Relaxed structures: Pm-3m LaZn(111) on P63/mmc Ru(0001)

1 cell of LaZn(111) on 4 of Ru(0001), with [1-10] along [11-20]; the film is strained by +2.2% and +2.2% in the plane and −1.5% along its normal. The learned potential PET-MAD placed the film on the substrate, for up to three pairs of terminations. DFT then relaxed up to 6 Å on each side of the interface, with the rest of the substrate held and the rest of the film rigid, and the same atoms of each slab alone.

The interface (6 La, 24 Ru and 6 Zn atoms), relaxed in r2SCAN+rVV10:
36
Lattice="5.3983 0 0 -2.6992 4.6751 0 0 0 38.4" pbc="T T F"
Ru 0.001 1.557 7.409
Ru 2.7 1.557 7.409
Ru -1.349 3.895 7.409
Ru 1.35 3.895 7.409
Ru 1.35 0.779 9.462
Ru 4.049 0.779 9.462
Ru 0 3.117 9.462
Ru 2.699 3.117 9.462
Ru -0.001 1.557 11.613
Ru 2.699 1.557 11.613
Ru -1.35 3.895 11.613
Ru 1.349 3.895 11.613
Ru 1.342 0.774 13.742
Ru -0.016 3.124 13.747
Ru 2.698 3.123 13.742
Ru 4.039 0.783 13.752
Ru 0.005 1.564 15.849
Ru 2.682 1.566 15.849
Ru 1.345 3.884 15.849
Ru -1.359 3.899 15.889
Ru 4.042 0.78 17.865
Ru 1.337 0.82 17.968
Ru 0.028 3.098 17.963
Ru 2.655 3.103 17.967
Zn -1.358 3.899 19.971
Zn 1.339 2.34 20.209
La 4.033 0.783 20.53
La -1.36 3.842 22.972
Zn 4.043 0.728 23.918
La 1.339 2.293 24.95
Zn -1.36 3.852 26.012
La 4.035 0.733 27.089
Zn 1.335 2.293 28.071
La -1.369 3.843 29.138
Zn 4.024 0.72 30.272
La 1.325 2.275 31.046

The strained slab of Pm-3m LaZn(111) alone (6 La and 6 Zn atoms), relaxed in r2SCAN+rVV10:
12
Lattice="5.3983 0 0 -2.6992 4.6751 0 0 0 24" pbc="T T F"
Zn -1.39 3.856 6.442
La 3.996 0.747 7.117
Zn 1.308 2.297 8.095
La -1.381 3.852 9.365
Zn 4.018 0.734 10.262
La 1.32 2.293 11.4
Zn -1.379 3.851 12.462
La 4.016 0.732 13.539
Zn 1.316 2.292 14.521
La -1.388 3.843 15.588
Zn 4.005 0.719 16.721
La 1.306 2.274 17.495

The interface (6 La, 24 Ru and 6 Zn atoms), relaxed in r2SCAN+rVV10:
36
Lattice="5.3983 0 0 -2.6992 4.6751 0 0 0 38.4" pbc="T T F"
Ru 0.001 1.557 7.507
Ru 2.7 1.557 7.507
Ru -1.349 3.895 7.507
Ru 1.35 3.895 7.507
Ru 1.35 0.779 9.559
Ru 4.049 0.779 9.559
Ru 0 3.117 9.559
Ru 2.699 3.117 9.559
Ru -0.001 1.557 11.71
Ru 2.699 1.557 11.71
Ru -1.35 3.895 11.71
Ru 1.349 3.895 11.71
Ru 1.356 0.792 13.834
Ru 4.027 0.79 13.84
Ru 2.69 3.102 13.834
Ru -0.007 3.119 13.858
Ru -0.003 1.503 15.93
Ru -1.407 3.928 15.93
Ru 1.395 3.923 15.93
Ru 2.691 1.562 16.017
Ru -0.01 3.12 17.845
Ru 1.306 0.759 18.144
Ru 4.075 0.762 18.137
Ru 2.694 3.163 18.144
Zn 2.689 1.562 20.262
La -0.013 3.122 20.273
La 5.376 0.011 21.343
Zn -0.013 3.123 23.148
La 2.681 1.567 23.805
Zn 5.379 0.01 25.01
La -0.019 3.127 26.072
Zn 2.678 1.568 27.176
La 5.378 0.004 28.077
Zn -0.017 3.12 29.357
La 2.684 1.559 30.358
Zn 5.381 0.002 30.966

The strained slab of Pm-3m LaZn(111) alone (6 La and 6 Zn atoms), relaxed in r2SCAN+rVV10:
12
Lattice="5.3983 0 0 -2.6992 4.6751 0 0 0 24" pbc="T T F"
La 0.038 3.095 6.392
Zn 2.735 1.538 7.227
La 5.391 0.012 8.4
Zn -0.021 3.139 9.435
La 2.686 1.577 10.441
Zn -0.007 0.016 11.534
La -0.007 3.133 12.596
Zn 2.69 1.575 13.701
La 5.39 0.01 14.602
Zn -0.005 3.126 15.882
La 2.696 1.566 16.883
Zn -0.005 0.008 17.491
